Relaxed structures from a DFT study of Fe on Al's site at the intrinsic stacking fault on (111) in AlSb (F-43m)

They can include metastable forms and reference structures, such as a clean host or a free molecule. Learned potentials proposed many of the starting structures, and made any amorphous part.

A guest at one site (Al95FeSb96, net moment 5 μB), relaxed in r2SCAN:
192
Lattice="13.1053 -7.5663 0 0 15.1326 0 0 0 28.5665" pbc="T T T"
Sb 0 0 2.618
Sb 6.551 -3.784 2.657
Sb 10.922 -3.785 2.657
Sb 4.366 0 2.655
Sb 8.737 0 2.658
Sb 2.183 3.78 2.656
Sb 6.554 3.782 2.657
Sb 10.923 3.786 2.656
Sb 0 7.566 2.658
Sb 4.368 7.565 2.658
Sb 8.739 7.567 2.656
Sb 2.182 11.352 2.655
Al 8.737 -5.044 3.548
Al 2.177 -1.257 3.542
Al 6.551 -1.261 3.547
Al 10.921 -1.263 3.549
Al 0 2.514 3.544
Al 4.369 2.521 3.547
Al 8.739 2.523 3.548
Al 2.184 6.302 3.548
Al 6.554 6.305 3.547
Al 10.928 6.31 3.544
Al 0 10.089 3.548
Al 4.366 10.089 3.547
Sb 8.736 -5.044 6.224
Sb 2.183 -1.26 6.22
Sb 6.553 -1.261 6.223
Sb 10.921 -1.262 6.224
Sb 0 2.52 6.222
Sb 4.369 2.522 6.223
Sb 8.738 2.522 6.223
Sb 2.185 6.305 6.224
Sb 6.553 6.305 6.223
Sb 10.923 6.306 6.221
Sb 0 10.088 6.223
Sb 4.368 10.088 6.223
Al 10.921 -6.305 7.114
Al 4.368 -2.522 7.112
Al 8.737 -2.523 7.115
Al 2.185 1.261 7.113
Al 6.553 1.261 7.114
Al 10.922 1.261 7.115
Al 0.001 5.044 7.114
Al 4.369 5.044 7.114
Al 8.738 5.044 7.113
Al 2.184 8.827 7.115
Al 6.552 8.827 7.115
Al 0.001 12.611 7.113
Sb 10.922 -6.305 9.788
Sb 4.368 -2.521 9.787
Sb 8.737 -2.521 9.789
Sb 2.185 1.262 9.788
Sb 6.554 1.262 9.789
Sb 10.922 1.261 9.789
Sb 0.001 5.044 9.788
Sb 4.37 5.045 9.789
Sb 8.738 5.045 9.787
Sb 2.185 8.828 9.789
Sb 6.553 8.828 9.789
Sb 0.001 12.612 9.788
Al 6.553 -3.782 10.686
Al 10.922 -3.783 10.687
Al 0.001 0.001 10.686
Al 4.369 0.001 10.685
Al 8.738 0.001 10.687
Al 2.186 3.784 10.686
Al 6.554 3.784 10.686
Al 10.922 3.784 10.686
Al 0.001 7.567 10.686
Al 4.369 7.567 10.687
Al 8.737 7.567 10.686
Al 2.185 11.35 10.686
Sb 6.553 -3.782 13.372
Sb 10.921 -3.782 13.372
Sb 0 0.002 13.372
Sb 4.369 0.001 13.371
Sb 8.737 0.001 13.373
Sb 2.184 3.785 13.372
Sb 6.553 3.785 13.372
Sb 10.921 3.785 13.372
Sb 0 7.567 13.372
Sb 4.369 7.568 13.373
Sb 8.737 7.568 13.372
Sb 2.184 11.351 13.372
Al 10.921 -6.304 14.272
Al 4.368 -2.521 14.272
Al 8.737 -2.521 14.273
Al 2.184 1.262 14.272
Al 6.552 1.263 14.272
Al 10.921 1.262 14.272
Al 0 5.045 14.273
Al 4.369 5.045 14.272
Al 8.737 5.046 14.273
Al 2.184 8.829 14.272
Al 6.553 8.829 14.273
Al 0 12.612 14.272
Sb 10.921 -6.303 16.958
Sb 4.369 -2.521 16.958
Sb 8.737 -2.521 16.958
Sb 2.184 1.263 16.957
Sb 6.553 1.263 16.957
Sb 10.921 1.263 16.958
Sb 0 5.046 16.959
Sb 4.368 5.045 16.958
Sb 8.737 5.046 16.958
Sb 2.184 8.829 16.958
Sb 6.553 8.829 16.958
Sb 0 12.612 16.957
Al 6.553 -3.782 17.853
Al 10.921 -3.782 17.853
Al 0 0.002 17.852
Al 4.369 0.002 17.851
Al 8.737 0.002 17.852
Al 2.184 3.785 17.852
Al 6.553 3.785 17.852
Al 10.922 3.785 17.852
Al 0 7.568 17.853
Al 4.368 7.568 17.852
Al 8.737 7.568 17.853
Al 2.184 11.351 17.851
Sb 6.553 -3.783 20.527
Sb 10.921 -3.782 20.528
Sb 0 0.001 20.526
Sb 4.368 0 20.525
Sb 8.737 0.001 20.526
Sb 2.183 3.784 20.526
Sb 6.552 3.783 20.527
Sb 10.921 3.785 20.526
Sb 0 7.568 20.527
Sb 4.368 7.566 20.526
Sb 8.737 7.567 20.527
Sb 2.184 11.35 20.526
Al 8.738 -5.044 21.419
Al 2.184 -1.26 21.418
Al 6.553 -1.26 21.417
Al 10.921 -1.26 21.418
Al 0 2.522 21.419
Al 4.367 2.522 21.417
Al 8.737 2.523 21.417
Al 2.184 6.306 21.418
Al 6.552 6.306 21.417
Al 10.922 6.306 21.419
Al 0 10.091 21.418
Al 4.368 10.089 21.417
Sb 8.737 -5.044 24.095
Sb 2.183 -1.26 24.093
Sb 6.552 -1.262 24.092
Sb 10.921 -1.26 24.093
Sb 0 2.521 24.095
Sb 4.367 2.521 24.094
Sb 8.737 2.523 24.092
Sb 2.183 6.305 24.093
Sb 6.552 6.305 24.092
Sb 10.922 6.306 24.095
Sb 0 10.09 24.094
Sb 4.368 10.088 24.092
Al 10.922 -6.305 24.992
Al 4.367 -2.522 24.982
Al 8.737 -2.521 24.984
Al 2.182 1.26 24.992
Al 6.553 1.261 24.982
Al 10.921 1.262 24.984
Al 0 5.044 24.985
Al 4.368 5.044 24.983
Al 8.737 5.045 24.984
Al 2.184 8.828 24.983
Al 6.552 8.827 24.984
Al 0 12.613 24.993
Sb 10.949 -6.322 27.67
Sb 4.365 -2.521 27.656
Sb 8.737 -2.523 27.659
Sb 2.153 1.243 27.671
Sb 6.551 1.26 27.657
Sb 10.922 1.263 27.659
Sb -0.001 5.042 27.659
Sb 4.368 5.041 27.658
Sb 8.738 5.046 27.658
Sb 2.183 8.829 27.658
Sb 6.552 8.827 27.658
Sb 0 12.647 27.671
Fe 13.103 -7.565 28.549
Al 6.55 -3.783 28.549
Al 10.921 -3.791 28.549
Al 4.36 0.002 28.546
Al 2.182 3.775 28.547
Al 6.554 3.782 28.549
Al 10.927 3.79 28.547
Al 8.743 7.57 28.547
Al 2.177 11.355 28.547
Al 8.737 0 28.551
Al 0 7.565 28.55
Al 4.367 7.565 28.551
